Relaxed point defects in MgCdSi2As4 (I-4)

Each is one defect in a periodic cell, named by the atoms that it adds and removes. Nearby atoms may have rearranged, and its site needn't be the most stable one. Unless it was free, the lattice is the bulk crystal's, which may come from another functional.

One interstitial Li atom (As48Cd12LiMg12Si24, charge +1), relaxed in r2SCAN:
97
Lattice="-8.8696 -8.8696 -5.4115 -8.8696 8.8696 5.4115 -5.9131 5.9131 -10.823" pbc="T T T"
As -13.077 -1.505 -14.915
Cd -14.798 -0.008 -13.56
As -13.262 -4.215 -12.162
As -13.315 1.742 -12.207
As -19.195 1.692 -12.149
Mg -11.825 -0.001 -11.068
Si -14.764 -2.968 -10.85
Si -8.89 2.968 -10.852
Si -14.788 2.964 -10.826
Mg -17.742 5.913 -10.821
Mg -5.925 5.899 -10.821
As -10.116 -4.465 -9.501
As -13.518 -1.421 -9.523
As -10.138 1.423 -9.527
As -16.039 1.467 -9.498
As -19.451 4.443 -9.518
As -7.643 4.438 -9.493
As -13.538 4.463 -9.501
As -16.021 7.362 -9.509
As -10.121 7.37 -9.494
Li -11.828 0.004 -8.219
Cd -17.72 8.875 -8.153
Cd -11.83 -3.012 -8.114
Si -14.817 0.008 -8.112
Si -8.836 0 -8.115
Cd -17.754 2.961 -8.12
Cd -11.819 3.016 -8.115
Cd -5.903 2.961 -8.135
Si -20.69 5.898 -8.147
Si -14.78 5.918 -8.113
Si -8.868 5.917 -8.119
Cd -11.829 8.867 -8.12
As -19.205 7.129 -6.799
As -10.326 -7.167 -6.737
As -16.241 -1.263 -6.735
As -10.307 -1.261 -6.696
As -13.343 1.267 -6.698
As -7.407 1.271 -6.745
As -16.24 4.658 -6.748
As -10.307 4.669 -6.723
As -13.325 7.164 -6.741
As -7.402 7.165 -6.745
As -16.249 10.57 -6.738
Mg -8.844 -3.003 -5.381
Si -5.909 0.009 -5.422
Mg -14.807 2.999 -5.369
Mg -8.852 2.97 -5.396
Si -17.736 5.905 -5.415
Si -11.828 5.915 -5.41
Mg -14.78 8.868 -5.412
Mg -8.87 8.861 -5.411
Si -11.831 11.813 -5.422
Si -11.826 0.003 -5.331
As -10.594 -4.411 -4.086
As -13.089 -1.506 -4.054
As -7.169 -1.482 -4.101
As -16.495 1.495 -4.083
As -10.562 1.515 -4.059
As -4.665 1.505 -4.088
As -13.065 4.416 -4.073
As -7.142 4.438 -4.076
As -16.486 7.403 -4.085
As -10.579 7.415 -4.087
As -13.075 10.32 -4.086
Si -11.827 -2.963 -2.688
Si -5.918 -2.938 -2.733
Cd -14.8 0.006 -2.681
Cd -8.858 -0.002 -2.687
Cd -2.954 0.006 -2.715
Si -17.74 2.951 -2.702
Si -11.823 2.965 -2.687
Si -5.907 2.96 -2.709
Cd -14.771 5.916 -2.699
Cd -8.881 5.915 -2.71
Si -11.825 8.869 -2.707
As -10.373 -1.701 -1.328
As -4.473 -1.694 -1.346
As -13.279 1.705 -1.325
As -7.36 1.715 -1.331
As -16.277 4.203 -1.343
As -10.366 4.215 -1.323
As -4.47 4.204 -1.315
As -13.28 7.624 -1.329
As -10.365 10.116 -1.337
Mg -5.914 0.008 -0.002
Si -14.785 2.952 -0.009
Si -8.865 2.959 -0.005
Si -2.958 2.952 -0.002
Mg -11.83 5.916 0.002
Mg -5.922 5.908 0.017
Si -8.875 8.867 -0.002
Mg -11.819 11.813 -0.005
As -13.545 4.455 1.323
As -7.629 4.453 1.337
As -10.123 7.369 1.328
Si -8.876 5.914 2.709
As -7.422 7.156 4.085

One interstitial Al atom (AlAs24Cd6Mg6Si12, charge +3), relaxed in r2SCAN:
49
Lattice="-8.8696 2.9565 -5.4115 -2.9565 8.8696 5.4115 2.9565 8.8696 -5.4115" pbc="T T T"
Cd -5.865 8.917 -8.09
As -7.356 7.195 -6.726
As -4.397 10.623 -6.726
As -7.392 13.115 -6.734
Mg -2.937 8.913 -5.459
Mg -8.831 2.982 -5.369
Si -5.901 5.933 -5.388
Mg -8.852 8.856 -5.399
Si -5.903 11.857 -5.429
Mg -8.702 14.78 -5.29
As -7.131 4.434 -4.072
As -4.64 7.485 -4.125
As -1.218 10.309 -4.11
As -7.17 10.366 -4.119
As -4.674 13.373 -4.103
As 1.306 7.474 -4.011
As -7.102 16.3 -4.027
Cd -2.936 11.849 -2.97
Si -5.949 8.9 -2.788
Si -5.904 2.968 -2.709
Cd -8.804 5.922 -2.683
Si 0.014 8.91 -2.681
Si -5.869 14.818 -2.69
Cd -3.101 6.014 -2.622
Cd -8.755 11.765 -2.584
As -1.456 1.676 -1.292
As -4.427 4.185 -1.329
As -1.416 7.594 -1.335
As -7.318 7.673 -1.33
As -10.4 10.107 -1.309
As -7.354 13.591 -1.327
As -4.422 16.062 -1.308
As -4.449 10.097 -1.233
As -1.417 13.554 -1.206
Al -2.945 11.819 -0.186
Mg -5.911 5.893 -0.059
Si -2.931 2.961 0.005
Si -2.964 8.717 0.025
Si -8.84 8.889 -0.006
Si -2.912 14.926 0.049
Mg -6.049 11.864 0.073
As -1.648 4.416 1.331
As -4.243 7.287 1.364
As -1.744 10.34 1.363
As -7.621 10.35 1.374
As -4.15 13.309 1.359
Si -2.884 5.868 2.652
Cd -5.886 8.875 2.702
Si -2.945 11.829 2.85

One interstitial Al atom (AlAs24Cd6Mg6Si12, charge +1), relaxed in r2SCAN:
49
Lattice="-8.8696 2.9565 -5.4115 -2.9565 8.8696 5.4115 2.9565 8.8696 -5.4115" pbc="T T T"
Cd -5.711 9.015 -7.793
As -7.273 12.963 -6.862
As -7.477 7.147 -6.674
As -4.238 10.654 -6.543
Si -5.937 5.89 -5.383
Si -5.891 11.835 -5.36
Si -0.024 11.789 -5.408
Si -6.016 17.751 -5.449
Mg -2.922 8.83 -5.25
As -7.201 4.384 -4.086
As 1.254 7.301 -4.052
As -7.187 10.351 -4.072
As -4.707 13.396 -4.061
As -7.321 16.211 -4.142
As -4.728 7.412 -4.042
As -1.221 10.315 -3.995
Cd -8.854 5.971 -2.783
Si -5.905 2.969 -2.713
Cd -2.989 5.929 -2.694
Si 0.015 8.8 -2.7
Si -5.981 8.877 -2.687
Cd -3.036 11.81 -2.74
Cd -8.907 11.86 -2.718
Si -6.017 14.808 -2.72
As -10.428 10.13 -1.395
As -1.505 13.536 -1.406
As -4.553 16.104 -1.373
As -1.515 1.632 -1.311
As -4.441 4.198 -1.332
As -7.436 7.622 -1.308
As -1.48 7.617 -1.326
As -4.495 10.122 -1.334
As -7.405 13.534 -1.311
Mg 0.048 11.643 -0.333
Si -3.058 14.801 -0.081
Mg -5.943 5.904 -0.038
Mg -0.037 5.956 0.035
Si -2.994 8.872 -0.027
Mg -5.966 11.8 -0.007
Mg -0.035 17.69 0.012
As -1.737 4.455 1.295
As -4.262 7.38 1.279
As -7.696 10.352 1.296
As -1.697 10.408 1.254
As -4.263 13.285 1.321
Al -1.279 13.354 1.378
Si -3.008 5.918 2.623
Cd -5.97 8.879 2.638
Si -3.026 11.779 2.708

One interstitial Al atom (AlAs24Cd6Mg6Si12, charge -1), relaxed in r2SCAN:
49
Lattice="-8.8696 2.9565 -5.4115 -2.9565 8.8696 5.4115 2.9565 8.8696 -5.4115" pbc="T T T"
Cd -5.956 8.841 -8.098
As -7.44 7.051 -6.867
As -4.398 10.548 -6.752
As -7.363 13.033 -6.77
Si -5.921 5.892 -5.478
Si -5.907 11.783 -5.428
Si -6.007 17.765 -5.425
Mg -8.798 2.969 -5.337
Mg -2.996 8.884 -5.338
Si -0.286 11.722 -5.029
As -7.104 4.409 -4.07
As -4.669 7.335 -4.067
As -7.18 10.233 -4.148
As -4.691 13.346 -4.103
As -7.257 16.228 -4.143
As 1.301 7.526 -4.039
As -1.541 10.306 -3.699
Cd -2.91 5.762 -2.795
Cd -8.829 11.832 -2.795
Si -5.965 14.822 -2.77
Al -2.261 2.83 -2.729
Si -5.872 2.926 -2.703
Cd -8.857 5.882 -2.748
Si -5.949 8.811 -2.714
Si -0.04 8.834 -2.641
Cd -3.164 11.968 -2.452
As -10.383 10.194 -1.379
As -7.353 13.529 -1.366
As -1.475 13.704 -1.374
As -4.522 16.176 -1.423
As -1.464 7.468 -1.345
As -7.446 7.614 -1.329
As -4.556 10.058 -1.268
As -4.496 4.155 -1.178
As -1.609 1.741 -0.743
Mg 0.042 11.906 -0.248
Si -2.937 8.823 -0.094
Si -2.877 15.089 -0.127
Mg -0.034 5.72 -0.041
Mg -5.94 5.976 0.027
Mg -5.886 11.878 0.025
As -1.499 10.318 0.997
As -3.971 13.408 1.001
As -4.224 7.467 1.322
As -7.585 10.374 1.264
As -1.808 4.42 1.405
Si -2.815 11.75 2.28
Si -2.973 6.001 2.656
Cd -5.843 8.961 2.815

One interstitial Al atom (AlAs24Cd6Mg6Si12, atomic moments summing to 0.4 μB), loosely relaxed in r2SCAN:
49
Lattice="-8.8696 2.9565 -5.4115 -2.9565 8.8696 5.4115 2.9565 8.8696 -5.4115" pbc="T T T"
Cd -5.688 9.009 -7.788
As -7.285 12.973 -6.857
As -7.493 7.125 -6.68
As -4.224 10.66 -6.54
Si -5.998 17.751 -5.453
Si -5.929 5.882 -5.399
Mg 2.908 8.795 -5.355
Si -5.897 11.833 -5.367
Si -0.039 11.777 -5.393
Mg -2.91 8.812 -5.267
As -7.191 4.382 -4.088
As -7.192 10.349 -4.073
As -4.691 13.37 -4.067
As -7.313 16.225 -4.133
As 1.238 7.29 -4.018
As -4.709 7.389 -4.042
As -1.262 10.34 -3.978
Cd -8.864 5.963 -2.802
Si -6.01 14.79 -2.768
Si -5.895 2.974 -2.715
Cd -2.96 5.913 -2.711
Si 0.003 8.826 -2.719
Si -5.973 8.867 -2.702
Cd -3.051 11.817 -2.723
Cd -8.911 11.862 -2.727
As -10.427 10.134 -1.389
As -1.52 13.544 -1.382
As -4.566 16.101 -1.428
As -1.531 1.593 -1.257
As -4.431 4.202 -1.334
As -7.435 7.619 -1.324
As -1.479 7.631 -1.334
As -4.508 10.117 -1.319
As -7.392 13.533 -1.332
Mg 0.051 11.665 -0.306
Si -3.082 14.84 -0.091
Mg -5.942 5.904 -0.039
Mg -0.042 5.954 0.016
Si -2.99 8.873 -0.023
Mg -5.948 11.829 0.002
As -1.687 10.415 1.249
As -1.747 4.46 1.297
As -4.265 7.382 1.284
As -7.683 10.371 1.283
As -4.221 13.286 1.323
Al -1.284 13.396 1.406
Si -3.019 5.918 2.637
Cd -5.972 8.889 2.632
Si -3.043 11.74 2.709

One interstitial Al atom (AlAs24Cd6Mg6Si12, charge +2, atomic moments summing to 0.5 μB), relaxed in r2SCAN:
49
Lattice="-8.8696 2.9565 -5.4115 -2.9565 8.8696 5.4115 2.9565 8.8696 -5.4115" pbc="T T T"
Mg -5.903 11.815 -10.771
Cd -5.927 8.849 -8.14
As -4.453 10.585 -6.792
As -7.412 13.071 -6.77
As -7.428 7.191 -6.73
Mg -2.955 8.978 -5.475
Si -5.924 11.831 -5.45
Si -5.986 5.932 -5.397
Mg -8.867 8.857 -5.354
Si 0.001 11.824 -5.367
Al -2.931 5.925 -5.256
As -7.173 4.427 -4.054
As -4.646 7.409 -4.068
As 1.242 7.399 -4.075
As -7.13 10.324 -4.092
As -1.253 10.307 -4.08
As -4.635 13.301 -4.14
As -7.194 16.243 -4.134
Si -5.915 14.768 -2.863
Cd -8.938 11.689 -2.803
Si -5.924 2.968 -2.707
Cd -8.877 5.942 -2.694
Si -5.922 8.935 -2.662
Si -0.006 8.856 -2.715
Cd -2.947 11.827 -2.738
Si -0.005 14.788 -2.692
Cd -2.942 5.901 -2.427
As -7.403 13.548 -1.394
As -4.407 16.02 -1.428
As -1.442 1.701 -1.253
As -4.485 4.168 -1.265
As -7.357 7.637 -1.328
As -1.414 7.641 -1.263
As -10.387 10.116 -1.292
As -4.401 10.125 -1.322
As -1.452 13.504 -1.346
Mg -5.909 5.945 -0.003
Si -8.866 8.869 -0.012
Si -2.938 8.871 0.04
Mg -5.932 11.722 -0.026
Mg 0.002 11.801 -0.04
Si -2.899 14.751 -0.002
As -4.208 7.367 1.34
As -7.649 10.374 1.341
As -1.672 10.379 1.349
As -1.715 4.465 1.357
As -4.218 13.265 1.353
Cd -5.816 9.011 2.609
Si -2.92 11.749 2.772

One interstitial Cu atom (As24Cd6CuMg6Si12, charge +3), loosely relaxed in r2SCAN:
49
Lattice="-8.8696 2.9565 -5.4115 -2.9565 8.8696 5.4115 2.9565 8.8696 -5.4115" pbc="T T T"
Mg -5.9 11.804 -10.761
Cd -5.888 8.836 -8.121
Si -2.949 11.806 -8.061
As -7.362 13.029 -6.788
As -7.369 7.177 -6.684
As -4.414 10.535 -6.749
Mg -8.752 14.812 -5.565
Mg -2.935 8.838 -5.464
Si -5.909 11.79 -5.431
Mg -2.957 14.798 -5.394
Si -5.889 5.924 -5.347
Mg -8.879 8.84 -5.35
Si -0.008 11.813 -5.333
As -7.112 4.377 -4.07
As -4.628 7.448 -4.083
As 1.263 7.388 -4.058
As -1.243 10.243 -4.091
As -7.153 10.309 -4.103
As -4.674 13.313 -4.14
As -7.158 16.268 -4.147
Cd -3.02 11.741 -2.836
Si -5.918 14.782 -2.752
Cd -8.794 5.893 -2.673
Si 0 8.828 -2.686
Si -5.894 8.896 -2.711
Cd -8.751 11.84 -2.697
Cd -3.122 6.024 -2.521
As -1.562 13.606 -1.553
As -4.405 16.021 -1.422
As -4.451 4.171 -1.257
As -7.324 7.636 -1.334
As -1.427 7.599 -1.275
As -4.445 10.148 -1.305
As -10.328 10.192 -1.337
As -7.365 13.58 -1.333
As -1.472 1.676 -1.248
Si -8.832 8.899 -0.015
Si -2.957 8.866 -0.005
Mg -5.928 11.845 0.012
Si -3.007 14.815 0.071
Cu -2.494 12.381 0.23
As -4.194 7.383 1.316
As -7.608 10.394 1.336
As -1.705 10.417 1.321
As -1.677 4.4 1.406
As -4.29 13.309 1.475
Si -2.867 5.991 2.67
Cd -5.862 8.912 2.679
Si -2.958 11.824 2.858

One interstitial Cu atom (As24Cd6CuMg6Si12, charge -1), loosely relaxed in r2SCAN:
49
Lattice="-8.8696 2.9565 -5.4115 -2.9565 8.8696 5.4115 2.9565 8.8696 -5.4115" pbc="T T T"
Cd -6.003 8.824 -7.884
As -7.506 6.957 -6.866
As -4.366 10.619 -6.742
As -7.395 13.141 -6.676
Si -5.933 6.033 -5.478
Mg -8.72 8.744 -5.492
Si -5.865 11.869 -5.404
Mg -8.776 3.013 -5.296
Mg -2.958 8.958 -5.314
Si 0.007 11.878 -5.291
Mg -8.843 14.861 -5.309
As -4.638 7.434 -4.069
As -7.151 10.354 -4.109
As -4.632 13.386 -4.058
As -7.07 4.484 -4.05
As 1.337 7.485 -4.007
As -1.257 10.392 -3.957
As -7.146 16.355 -4.013
Si -5.913 8.874 -2.753
Cd -8.872 11.855 -2.753
Si -5.833 3.01 -2.699
Cd -8.862 5.94 -2.713
Cd -2.953 5.955 -2.692
Si 0.035 8.902 -2.653
Si -5.929 14.826 -2.711
Cd -2.943 11.954 -2.618
Cd -3.106 17.821 -2.256
As -4.399 10.072 -1.39
As -7.418 13.589 -1.398
As -4.406 4.237 -1.27
As -1.359 7.551 -1.321
As -7.359 7.656 -1.325
As -10.338 10.202 -1.291
As -1.416 13.621 -1.253
As -4.538 16.007 -1.191
As -1.435 1.743 -1.095
Mg -5.85 12.017 -0.154
Mg -5.883 5.966 0.001
Si -2.848 8.835 -0.029
Si -8.843 8.918 0.015
Si -2.896 14.878 0.079
Cu -5.093 9.823 0.939
As -7.536 10.434 1.285
As -1.712 10.398 1.303
As -4.241 13.405 1.264
As -1.698 4.56 1.386
As -4.224 7.45 1.353
Si -3.748 11.265 2.104
Si -2.952 6.013 2.758

One interstitial Cu atom (As48Cd12CuMg12Si24, charge +1), relaxed in r2SCAN:
97
Lattice="-8.8696 -8.8696 -5.4115 -8.8696 8.8696 5.4115 -5.9131 5.9131 -10.823" pbc="T T T"
As -13.087 -1.483 -14.898
Cd -14.794 0.004 -13.502
As -13.27 -4.189 -12.134
As -19.194 1.7 -12.127
As -13.278 1.706 -12.128
Mg -11.861 0.002 -10.779
Si -14.792 2.948 -10.804
Si -8.851 3.014 -10.787
Mg -23.641 5.911 -10.815
Mg -17.745 5.903 -10.826
Mg -11.825 5.924 -10.807
As -10.146 -4.496 -9.466
As -13.538 -1.467 -9.462
As -16.037 1.454 -9.469
As -19.45 4.462 -9.489
As -13.553 4.477 -9.499
As -7.595 4.483 -9.454
As -16.03 7.354 -9.502
As -10.122 7.366 -9.472
As -10.104 1.494 -9.43
Cd -17.74 8.874 -8.22
Cd -11.832 -2.973 -8.095
Si -14.791 -0.009 -8.097
Cd -17.754 2.953 -8.106
Cd -5.9 2.965 -8.089
Si -20.712 5.921 -8.133
Si -14.793 5.914 -8.093
Si -8.866 5.925 -8.092
Cd -11.821 8.864 -8.09
Si -8.868 -0.001 -8.029
Cd -11.922 3.007 -8.049
As -10.321 -7.168 -6.709
As -16.242 -1.258 -6.718
As -10.336 -1.268 -6.702
As -13.333 1.227 -6.714
As -7.396 1.257 -6.702
As -16.237 4.645 -6.722
As -10.317 4.654 -6.727
As -19.244 7.138 -6.692
As -13.329 7.155 -6.722
As -7.415 7.167 -6.711
As -16.229 10.589 -6.681
Cu -17.759 8.861 -5.529
Mg -8.869 -2.969 -5.378
Si -11.831 -0.012 -5.376
Si -5.908 -0.008 -5.376
Mg -14.795 2.931 -5.389
Mg -2.967 2.938 -5.415
Mg -8.87 2.954 -5.379
Si -17.757 5.844 -5.382
Si -11.821 5.905 -5.398
Si -5.913 5.913 -5.392
Mg -14.747 8.853 -5.362
Mg -8.872 8.868 -5.383
Si -11.826 11.818 -5.397
As -10.582 -4.417 -4.063
As -13.088 -1.508 -4.056
As -7.161 -1.511 -4.061
As -16.495 1.485 -4.059
As -10.57 1.486 -4.064
As -4.656 1.496 -4.063
As -13.063 4.381 -4.095
As -7.158 4.407 -4.07
As -10.576 7.402 -4.066
As -13.071 10.33 -4.052
As -16.513 7.369 -4.024
Si -11.831 -2.964 -2.687
Si -5.908 -2.955 -2.677
Cd -14.792 -0.01 -2.681
Cd -8.869 -0.012 -2.686
Cd -2.944 0.004 -2.687
Si -17.741 2.94 -2.685
Si -11.819 2.942 -2.694
Si -5.909 2.954 -2.69
Cd -14.69 5.861 -2.652
Cd -8.863 5.907 -2.694
Si -11.818 8.866 -2.692
As -10.371 -1.719 -1.316
As -4.454 -1.696 -1.308
As -13.287 1.707 -1.317
As -7.369 1.702 -1.321
As -16.288 4.215 -1.327
As -10.368 4.2 -1.324
As -4.458 4.197 -1.306
As -13.274 7.628 -1.306
As -10.366 10.11 -1.316
Si -14.787 2.96 0.002
Si -8.866 2.953 0.004
Si -2.958 2.951 0.024
Mg -11.814 5.912 0.003
Mg -5.912 5.907 0.016
Si -8.872 8.86 0.019
As -7.613 4.439 1.341
As -13.545 4.475 1.322
As -10.123 7.359 1.344
Si -8.856 5.901 2.697
As -7.422 7.143 4.098

One interstitial Cu atom (As48Cd12CuMg12Si24, atomic moments summing to 0.4 μB), relaxed in r2SCAN:
97
Lattice="-8.8696 -8.8696 -5.4115 -8.8696 8.8696 5.4115 -5.9131 5.9131 -10.823" pbc="T T T"
As -13.049 -1.526 -14.935
Cd -14.826 -0.089 -13.624
As -13.283 -4.206 -12.174
As -19.193 1.703 -12.16
As -13.33 1.708 -12.245
Si -14.776 -2.956 -10.836
Mg -11.829 0.009 -10.843
Si -14.804 2.964 -10.838
Si -8.852 2.952 -10.839
Cu -11.793 2.946 -10.746
As -10.135 -4.462 -9.499
As -13.525 -1.449 -9.51
As -16.03 1.452 -9.503
As -10.097 1.457 -9.487
As -19.444 4.45 -9.502
As -13.547 4.449 -9.491
As -7.624 4.458 -9.498
As -16.065 7.416 -9.506
As -10.128 7.358 -9.505
Cd -11.828 -2.951 -8.125
Si -14.773 0.004 -8.128
Si -8.816 -0.05 -8.109
Cd -5.919 2.947 -8.126
Cd -17.725 2.966 -8.12
Si -20.678 5.911 -8.117
Si -8.875 5.908 -8.125
Si -14.829 5.959 -8.119
Cd -17.752 8.893 -8.121
Cd -11.827 8.866 -8.126
Cd -11.822 2.954 -8.038
As -16.227 -1.255 -6.762
As -13.33 7.173 -6.753
As -10.305 -7.156 -6.72
As -10.317 -1.265 -6.745
As -13.333 1.245 -6.731
As -7.401 1.24 -6.743
As -16.242 4.676 -6.741
As -10.314 4.665 -6.73
As -19.231 7.174 -6.744
As -7.428 7.159 -6.74
As -16.219 10.556 -6.737
Mg -8.871 -2.971 -5.427
Si -17.727 -0.006 -5.433
Si -11.816 -0.008 -5.423
Si -5.9 0.006 -5.432
Mg -8.857 2.944 -5.418
Mg -20.693 2.964 -5.438
Mg -14.792 2.968 -5.417
Si -17.739 5.901 -5.408
Si -11.834 5.916 -5.426
Mg -14.781 8.848 -5.397
Mg -8.873 8.873 -5.413
Si -11.826 11.823 -5.422
Mg -14.777 14.763 -5.419
As -10.59 -4.41 -4.089
As -13.078 -1.504 -4.103
As -7.178 -1.479 -4.123
As -16.5 1.501 -4.094
As -10.571 1.494 -4.098
As -4.669 1.525 -4.106
As -13.058 4.399 -4.097
As -7.156 4.415 -4.093
As -16.464 7.356 -4.077
As -10.585 7.415 -4.098
As -13.073 10.326 -4.089
Si -5.919 -2.948 -2.797
Cd -2.884 0.097 -2.804
Si -11.835 -2.948 -2.709
Cd -14.786 -0.003 -2.727
Cd -8.871 0.004 -2.711
Si -11.813 2.949 -2.717
Si -17.743 2.961 -2.715
Si -5.913 2.96 -2.708
Cd -14.753 5.886 -2.713
Cd -8.87 5.917 -2.725
Si -11.818 8.875 -2.711
As -4.396 -1.703 -1.443
As -13.279 1.698 -1.353
As -10.363 4.211 -1.354
As -10.385 -1.689 -1.34
As -7.364 1.697 -1.332
As -16.28 4.207 -1.349
As -4.458 4.21 -1.343
As -13.273 7.619 -1.344
As -10.36 10.123 -1.342
Mg -11.832 0.009 0.002
Mg -5.9 -0.021 -0.026
Si -14.783 2.947 -0.035
Si -8.878 2.961 -0.015
Si -2.972 2.956 -0.009
Mg -11.819 5.911 -0.024
Mg -5.916 5.907 -0.009
As -13.537 4.449 1.282
As -7.622 4.45 1.314
As -10.107 7.355 1.311
Si -8.862 5.9 2.703
As -7.409 7.161 4.066

One interstitial C atom (As24CCd6Mg6Si12, charge +2), loosely relaxed in r2SCAN:
49
Lattice="-8.8696 2.9565 -5.4115 -2.9565 8.8696 5.4115 2.9565 8.8696 -5.4115" pbc="T T T"
Cd -5.945 8.798 -8.064
Si -3.127 11.752 -8.062
Cd -5.913 14.767 -8.115
As -7.436 13.089 -6.735
As -7.426 7.142 -6.633
As -4.538 10.561 -6.622
Mg -3.016 8.729 -5.508
Si -5.906 5.839 -5.392
Mg 2.848 8.872 -5.397
Si -5.962 17.733 -5.355
Mg -8.872 8.851 -5.315
Si -0.048 11.786 -5.316
Si -5.946 11.951 -5.299
As -3.375 13.814 -4.4
C -5.136 13.267 -4.202
As -7.219 4.369 -4.079
As 1.237 7.314 -4.076
As -1.267 10.152 -4.125
As -7.159 16.165 -4.058
As -4.707 7.36 -3.966
As -7.217 10.416 -4.05
Si -5.923 14.498 -2.919
Cd -2.776 5.963 -2.741
Si 0.026 8.783 -2.685
Si -6.003 8.953 -2.723
Si -0.035 14.782 -2.712
Cd -3.048 17.674 -2.676
Cd -2.843 11.611 -2.633
Cd -8.986 11.79 -2.616
As -4.538 15.848 -1.461
As -1.521 13.516 -1.363
As -1.566 1.72 -1.335
As -7.424 7.657 -1.338
As -10.454 10.087 -1.259
As -4.496 10.13 -1.276
As -7.374 13.437 -1.343
As -1.438 7.644 -1.208
As -4.756 4.127 -1.058
Mg -4.997 6.79 -0.993
Mg -0.001 11.867 -0.038
Si -3.031 14.743 -0.018
Si -2.888 8.986 0.092
Mg -5.994 11.78 0.07
As -4.164 7.483 1.348
As -4.237 13.212 1.347
As -1.75 4.433 1.371
As -7.686 10.355 1.422
As -1.651 10.473 1.4
Si -2.973 11.834 2.784

One interstitial C atom (As24CCd6Mg6Si12, charge +4), loosely relaxed in r2SCAN:
49
Lattice="-8.8696 2.9565 -5.4115 -2.9565 8.8696 5.4115 2.9565 8.8696 -5.4115" pbc="T T T"
Mg -5.781 11.731 -10.652
Cd -5.288 9.034 -8.378
As -7.647 7.176 -6.821
As -7.435 13.122 -6.767
As -4.388 10.741 -6.732
Mg -2.922 8.956 -5.511
Si -5.73 6.011 -5.376
Si 0.032 11.793 -5.389
Si -5.987 11.879 -5.418
As -7.118 16.057 -4.273
As -4.618 13.292 -4.158
As -7.109 4.542 -4.119
As -4.571 7.56 -4.103
As -7.165 10.321 -4.114
As -1.227 10.28 -4.121
As 1.09 7.093 -3.839
C 0.721 5.393 -2.879
Si -5.873 3.035 -2.762
Cd -2.974 11.767 -2.801
Si -5.86 14.728 -2.802
Cd -8.834 5.946 -2.682
Cd -3.026 5.988 -2.671
Si -5.898 8.942 -2.693
Cd -8.889 11.734 -2.674
Si -0.077 8.917 -2.62
As -1.472 13.49 -1.463
As -4.348 4.175 -1.38
As -7.303 7.627 -1.358
As -7.403 13.601 -1.421
As -4.524 16.042 -1.401
As -1.552 7.68 -1.316
As -10.398 10.066 -1.305
As -4.467 10.224 -1.296
As -1.533 1.44 -1.16
Si -2.971 14.793 -0.264
Mg -6.247 11.692 -0.158
Mg -5.879 5.869 -0.087
Si -8.848 8.809 -0.071
Mg -0.145 11.79 -0.055
Si -3.053 8.894 0.022
Mg -0.136 6.049 0.065
As -1.665 4.416 1.33
As -4.233 7.32 1.278
As -1.693 10.269 1.349
As -7.693 10.289 1.377
As -3.741 13.471 1.667
Si -2.953 5.905 2.641
Cd -5.91 8.802 2.622
Si -3.03 11.437 2.849

One interstitial C atom (As24CCd6Mg6Si12), relaxed in r2SCAN:
49
Lattice="-8.8696 2.9565 -5.4115 -2.9565 8.8696 5.4115 2.9565 8.8696 -5.4115" pbc="T T T"
Cd -5.925 14.742 -8.062
Cd -5.867 8.914 -7.968
Si -3.021 11.834 -8.042
As -7.436 7.185 -6.685
As -7.439 13.07 -6.681
As -4.484 10.717 -6.539
Mg -3.049 8.796 -5.496
Si -5.947 5.899 -5.395
Mg 2.905 8.874 -5.395
Si -5.985 17.765 -5.359
Si -5.982 12.013 -5.106
As -1.016 10.023 -4.3
As -7.199 4.399 -4.054
As 1.304 7.27 -4.107
As -7.292 16.277 -4.093
As -4.708 7.394 -4.026
As -7.218 10.307 -4.028
C -5.325 13.34 -4.009
As -3.44 13.371 -3.989
Cd -2.756 11.178 -2.86
Si -6.037 14.636 -2.937
Cd -2.933 5.907 -2.723
Si 0.124 8.748 -2.704
Si -5.978 8.857 -2.671
Cd -8.918 11.828 -2.671
Cd -3.035 17.735 -2.651
As -1.687 13.545 -1.581
As -4.603 15.953 -1.471
As -1.436 1.727 -1.375
As -4.445 4.21 -1.317
As -7.445 7.633 -1.28
As -1.439 7.617 -1.332
As -10.423 10.122 -1.304
As -4.489 10.113 -1.285
As -7.412 13.534 -1.329
Mg -5.556 6.313 -0.178
Mg -0.074 11.962 -0.193
Si -3.061 14.787 -0.074
Si -2.914 2.955 -0.02
Mg -0.036 5.909 0.047
Si -2.851 8.966 0.009
Mg -5.977 11.846 0.007
As -1.598 10.486 1.296
As -4.225 13.27 1.307
As -1.719 4.433 1.375
As -4.072 7.57 1.406
As -7.678 10.384 1.383
Si -2.977 5.934 2.685
Si -2.923 11.859 2.679

One interstitial C atom (As24CCd6Mg6Si12, charge -2), loosely relaxed in r2SCAN:
49
Lattice="-8.8696 2.9565 -5.4115 -2.9565 8.8696 5.4115 2.9565 8.8696 -5.4115" pbc="T T T"
Cd -5.947 8.969 -8.091
Si -2.985 11.834 -8.105
As -7.33 7.094 -6.903
As -7.294 13.056 -6.767
As -4.367 10.531 -6.7
Si -5.91 5.929 -5.455
Mg -2.907 8.751 -5.459
Mg 2.766 8.954 -5.472
Si -0.002 11.676 -5.446
Si -5.904 11.76 -5.415
Si -5.914 17.737 -5.361
Mg -8.667 14.601 -5.327
Mg -2.996 14.823 -5.278
As -7.185 4.391 -4.134
As -7.224 10.281 -4.098
As -1.319 10.264 -4.091
As -4.727 13.317 -4.062
As -4.681 7.429 -4.039
As 1.151 7.485 -4.003
As -7.154 16.249 -3.996
As -1.474 4.508 -3.512
Cd -8.865 5.962 -2.798
Cd -3.024 11.772 -2.799
Si -5.93 8.905 -2.666
Si -0.024 8.952 -2.667
Si -5.915 14.76 -2.636
Cd -8.791 11.783 -2.549
Cd -2.844 17.792 -2.511
Cd -3.269 6.041 -2.305
As -1.117 13.061 -1.558
As -1.396 1.888 -1.419
As -7.376 7.614 -1.3
As -1.447 7.661 -1.284
As -4.353 15.935 -1.329
As -10.402 10.125 -1.233
As -4.477 10.177 -1.236
As -7.284 13.482 -1.202
As -4.611 4.135 -1.135
Mg 0.024 5.787 -0.21
Si -2.929 8.889 0.018
C -2.026 13.432 0.088
Mg -5.81 11.875 0.283
Si -3.229 14.75 0.39
As -1.705 4.437 1.192
As -4.16 7.371 1.397
As -7.611 10.334 1.419
As -1.628 10.267 1.389
Si -2.314 12.463 1.597
Si -2.85 5.844 2.706
